Relaxed surfaces of Sc6Se5S (C2/m)

Miller indices refer to the conventional cell with roughly a = 6.7 Å, b = 11.6 Å, c = 6.7 Å, beta = 109.2°. A slab's termination, or an adsorbate's site, needn't be the most stable one. Unless it was free, the lattice is the bulk crystal's, which may come from another functional.

A (131) slab with N added as an adsorbate (1 N, 3 S, 18 Sc and 15 Se atoms), relaxed in RPBE with the first 23 atoms held:
37
Lattice="8.7122 0 0 -3.446 10.4337 0 0 0 20.9515" pbc="T T F"
Se 2.63 0.846 6.258
Se 7.856 2.581 6.296
Se 4.386 4.323 6.267
Se 0.925 6.075 6.267
Se 2.637 9.539 6.28
S -2.574 7.803 6.394
Sc 1.749 3.471 6.672
Sc -1.754 5.339 6.671
Sc 3.68 6.991 6.673
Sc -0.102 8.604 6.668
Sc 5.311 10.258 6.674
Sc 5.262 1.715 6.79
Se 0.078 0.004 9.228
Sc 2.816 0.925 9.227
S 5.241 1.721 9.226
Sc 7.667 2.517 9.224
Se 1.692 3.437 9.223
Sc 4.404 4.15 9.225
Se 6.984 5.198 9.229
Se 3.518 6.938 9.226
Sc -2.581 7.815 9.156
Se 0.053 8.678 9.223
Sc 2.633 9.725 9.226
Sc 0.893 6.045 9.09
Sc 5.221 1.784 11.667
S 0.826 5.942 11.725
Sc 1.763 3.451 11.769
Sc 6.979 5.188 11.775
Sc -3.351 10.397 11.789
Se 2.709 9.629 11.941
Se 2.683 0.826 12.165
Se -0.851 2.58 12.183
Se 4.322 4.367 12.182
Se -2.549 7.779 12.285
Sc 3.066 6.986 12.83
Sc 0.397 8.282 12.901
N 1.734 7.582 14.022

A (131) slab with N added as an adsorbate (1 N, 3 S, 18 Sc and 15 Se atoms), relaxed in RPBE with the first 23 atoms held:
37
Lattice="8.7122 0 0 -3.446 10.4337 0 0 0 20.9515" pbc="T T F"
Se 2.63 0.846 6.258
Se 7.856 2.581 6.296
Se 4.386 4.323 6.267
Se 0.925 6.075 6.267
Se 2.637 9.539 6.28
S -2.574 7.803 6.394
Sc 1.749 3.471 6.672
Sc -1.754 5.339 6.671
Sc 3.68 6.991 6.673
Sc -0.102 8.604 6.668
Sc 5.311 10.258 6.674
Sc 5.262 1.715 6.79
Se 0.078 0.004 9.228
Sc 2.816 0.925 9.227
S 5.241 1.721 9.226
Sc 7.667 2.517 9.224
Se 1.692 3.437 9.223
Sc 4.404 4.15 9.225
Se 6.984 5.198 9.229
Se 3.518 6.938 9.226
Sc -2.581 7.815 9.156
Se 0.053 8.678 9.223
Sc 2.633 9.725 9.226
Sc 0.89 6.048 9.357
Sc 5.217 1.819 11.651
Sc 1.709 3.482 11.772
Sc -1.671 5.176 11.775
Sc -3.341 10.42 11.772
Sc 3.165 6.97 11.939
Sc 0.25 8.428 11.937
S 0.771 5.824 11.981
Se -2.574 7.792 12.137
Se 2.76 9.735 12.054
Se 2.687 0.826 12.159
Se 7.843 2.559 12.199
Se 4.331 4.384 12.174
N 1.452 7.192 13.012

A (131) slab (3 S, 18 Sc and 15 Se atoms), relaxed in RPBE with the first 23 atoms held:
36
Lattice="8.7122 0 0 -3.446 10.4337 0 0 0 20.9515" pbc="T T F"
Se 2.63 0.846 6.258
Se 7.856 2.581 6.296
Se 4.386 4.323 6.267
Se 0.925 6.075 6.267
Se 2.637 9.539 6.28
S -2.574 7.803 6.394
Sc 1.749 3.471 6.672
Sc -1.754 5.339 6.671
Sc 3.68 6.991 6.673
Sc -0.102 8.604 6.668
Sc 5.311 10.258 6.674
Sc 5.262 1.715 6.79
Se 0.078 0.004 9.228
Sc 2.816 0.925 9.227
S 5.241 1.721 9.226
Sc 7.667 2.517 9.224
Se 1.692 3.437 9.223
Sc 4.404 4.15 9.225
Se 6.984 5.198 9.229
Se 3.518 6.938 9.226
Sc -2.581 7.815 9.156
Se 0.053 8.678 9.223
Sc 2.633 9.725 9.226
Sc 0.908 6.062 9.305
Sc 5.214 1.736 11.66
Sc 1.722 3.641 11.776
Sc -1.572 5.276 11.782
Sc 3.352 6.885 11.778
Sc 0.078 8.556 11.777
Sc -3.424 10.412 11.778
S 0.892 6.092 12.062
Se 2.62 0.879 12.157
Se 7.849 2.602 12.191
Se 4.397 4.346 12.174
Se 6.115 7.807 12.182
Se 2.652 9.558 12.183

A (10-1) slab with N added as an adsorbate (1 N, 3 S, 18 Sc and 15 Se atoms), relaxed in RPBE with the first 23 atoms held:
37
Lattice="7.799 0 0 0 11.7001 0 0 0 20.8991" pbc="T T F"
Se 1.946 1.949 6.239
Se 5.845 5.85 6.23
Se 1.946 9.751 6.239
Se 5.849 1.983 6.269
Se 5.849 9.717 6.269
S 1.928 5.85 6.386
Sc 3.93 0 6.65
Sc 0.092 3.994 6.647
Sc 0.092 7.706 6.647
Sc 3.785 4.043 6.657
Sc 3.785 7.657 6.657
Sc 7.769 0 6.766
Sc 2.027 5.85 9.149
Se 3.886 0 9.2
S 7.785 0 9.2
Sc 1.779 1.797 9.205
Sc 5.992 1.797 9.194
Se 3.886 3.786 9.2
Se 7.785 3.942 9.2
Se 7.785 7.758 9.2
Se 3.886 7.914 9.2
Sc 1.779 9.903 9.205
Sc 5.992 9.903 9.194
Sc 5.737 5.862 9.038
Sc 0.021 11.677 11.646
S 5.839 5.983 11.68
Sc 3.891 7.771 11.741
Sc 7.786 7.802 11.748
Sc 3.788 11.682 11.761
Se 5.815 1.844 11.917
Se 1.902 1.932 12.139
Se 1.924 9.728 12.157
Se 5.823 9.747 12.154
Se 1.954 5.868 12.285
Sc 7.384 4.064 12.771
Sc 4.417 4.104 12.861
N 5.933 4.123 13.972

A (10-1) slab with N added as an adsorbate (1 N, 3 S, 18 Sc and 15 Se atoms), relaxed in RPBE with the first 23 atoms held:
37
Lattice="7.799 0 0 0 11.7001 0 0 0 20.8991" pbc="T T F"
Se 1.946 1.949 6.239
Se 5.845 5.85 6.23
Se 1.946 9.751 6.239
Se 5.849 1.983 6.269
Se 5.849 9.717 6.269
S 1.928 5.85 6.386
Sc 3.93 0 6.65
Sc 0.092 3.994 6.647
Sc 0.092 7.706 6.647
Sc 3.785 4.043 6.657
Sc 3.785 7.657 6.657
Sc 7.769 0 6.766
Sc 2.027 5.85 9.149
Se 3.886 0 9.2
S 7.785 0 9.2
Sc 1.779 1.797 9.205
Sc 5.992 1.797 9.194
Se 3.886 3.786 9.2
Se 7.785 3.942 9.2
Se 7.785 7.758 9.2
Se 3.886 7.914 9.2
Sc 1.779 9.903 9.205
Sc 5.992 9.903 9.194
Sc 5.748 5.873 9.285
Sc 0.034 11.663 11.627
Sc 3.934 7.777 11.737
Sc 7.721 7.804 11.74
Sc 3.793 11.665 11.744
Sc 4.17 4.044 11.895
Sc 7.482 4.016 11.903
S 5.826 6.119 11.926
Se 5.824 1.746 12.039
Se 1.915 1.982 12.092
Se 1.931 5.838 12.145
Se 1.92 9.718 12.183
Se 5.821 9.782 12.155
N 5.829 4.599 12.938

A (10-1) slab (3 S, 18 Sc and 15 Se atoms), relaxed in RPBE with the first 23 atoms held:
36
Lattice="7.799 0 0 0 11.7001 0 0 0 20.8991" pbc="T T F"
Se 1.946 1.949 6.239
Se 5.845 5.85 6.23
Se 1.946 9.751 6.239
Se 5.849 1.983 6.269
Se 5.849 9.717 6.269
S 1.928 5.85 6.386
Sc 3.93 0 6.65
Sc 0.092 3.994 6.647
Sc 0.092 7.706 6.647
Sc 3.785 4.043 6.657
Sc 3.785 7.657 6.657
Sc 7.769 0 6.766
Sc 2.027 5.85 9.149
Se 3.886 0 9.2
S 7.785 0 9.2
Sc 1.779 1.797 9.205
Sc 5.992 1.797 9.194
Se 3.886 3.786 9.2
Se 7.785 3.942 9.2
Se 7.785 7.758 9.2
Se 3.886 7.914 9.2
Sc 1.779 9.903 9.205
Sc 5.992 9.903 9.194
Sc 5.747 5.85 9.249
Sc 0.001 0 11.635
Sc 3.838 0.001 11.749
Sc 3.982 4.042 11.742
Sc 3.983 7.658 11.742
Sc 7.677 3.995 11.752
Sc 7.677 7.706 11.752
S 5.84 5.85 12.015
Se 1.92 1.984 12.13
Se 1.92 9.717 12.13
Se 5.823 1.949 12.159
Se 1.924 5.851 12.168
Se 5.823 9.752 12.158

A (10-1) slab (4 S, 24 Sc and 20 Se atoms), relaxed in r2SCAN:
48
Lattice="7.6993 0 0 0 11.5407 0 0 0 23.5297" pbc="T T F"
Se 1.922 1.916 7.441
Se 1.922 9.624 7.441
Se 5.752 1.974 7.48
S 1.888 5.77 7.532
Se 5.752 9.566 7.48
Se 5.756 5.77 7.586
Sc 3.86 0 7.901
Sc 0.114 3.955 7.907
Sc 3.687 3.988 7.912
Sc 0.114 7.586 7.907
Sc 3.687 7.552 7.912
Sc 7.662 0 7.987
Sc 1.928 5.77 10.141
Sc 1.779 1.779 10.221
Sc 5.919 1.756 10.231
Sc 1.779 9.762 10.221
Sc 5.919 9.784 10.231
S 0.011 0 10.482
Se 3.838 0 10.516
Se 3.837 3.773 10.506
Se 7.684 3.847 10.522
Sc 5.734 5.77 10.457
Se 7.684 7.694 10.522
Se 3.837 7.767 10.506
Se 5.758 1.923 13.007
Se 1.905 1.997 13.024
Se 1.904 5.77 13.014
S 5.731 5.77 13.048
Se 1.905 9.544 13.024
Se 5.758 9.617 13.007
Sc 0.008 0 13.072
Sc 3.963 3.992 13.308
Sc 7.523 4.014 13.299
Sc 3.963 7.549 13.308
Sc 7.523 7.527 13.299
Sc 3.814 0 13.389
Sc 5.78 5.77 15.543
Sc 2.055 1.782 15.618
Sc 5.628 1.816 15.623
Sc 1.882 5.77 15.629
Sc 5.628 9.725 15.623
Sc 2.055 9.759 15.618
Se 7.686 0 15.944
S 3.854 0 15.997
Se 7.69 3.796 16.05
Se 7.69 7.745 16.05
Se 3.82 3.854 16.089
Se 3.82 7.687 16.089

A (131) slab (4 S, 24 Sc and 20 Se atoms), relaxed in r2SCAN:
48
Lattice="8.598 0 0 -3.4057 10.3018 0 0 0 23.5785" pbc="T T F"
Se 2.574 0.827 7.427
Se -0.83 2.559 7.501
Se 4.315 4.276 7.454
S -2.538 7.697 7.542
Se 2.588 9.397 7.476
Se 0.913 5.984 7.648
Sc 1.766 3.385 7.933
Sc 6.836 5.28 7.93
Sc 3.659 6.905 7.93
Sc -0.136 8.509 7.933
Sc 5.238 10.099 7.907
Sc 5.174 1.69 7.987
Sc 6.035 7.72 10.146
Sc 2.753 0.896 10.209
Sc 4.359 4.092 10.239
Sc 2.576 9.602 10.249
Sc 7.546 2.473 10.251
S 5.151 1.687 10.479
Se 1.682 3.394 10.543
Se 6.882 5.122 10.547
Sc 0.865 5.996 10.516
Se 3.46 6.844 10.539
Se -3.359 10.299 10.524
Se 0.03 8.578 10.556
Se 2.579 0.837 13.039
Se -0.842 2.559 13.031
Se 4.357 4.287 13.035
Se 2.604 9.405 13.022
Sc 5.175 1.686 13.063
S 0.889 5.995 13.1
Se 5.994 7.684 13.055
Sc 1.681 3.59 13.34
Sc -1.506 5.208 13.328
Sc 0.058 8.381 13.33
Sc 3.287 6.785 13.37
Sc 5.197 10.264 13.432
Sc 2.38 0.777 15.648
Sc 7.802 2.402 15.648
Sc 4.273 4.296 15.645
Sc 0.866 5.991 15.591
Sc 2.77 9.474 15.645
Sc -2.604 7.885 15.671
Se 5.127 1.697 15.931
S 5.172 10.286 16.037
Se 1.725 3.406 16.125
Se 6.87 5.122 16.077
Se 0.046 8.587 16.102
Se 3.466 6.855 16.151
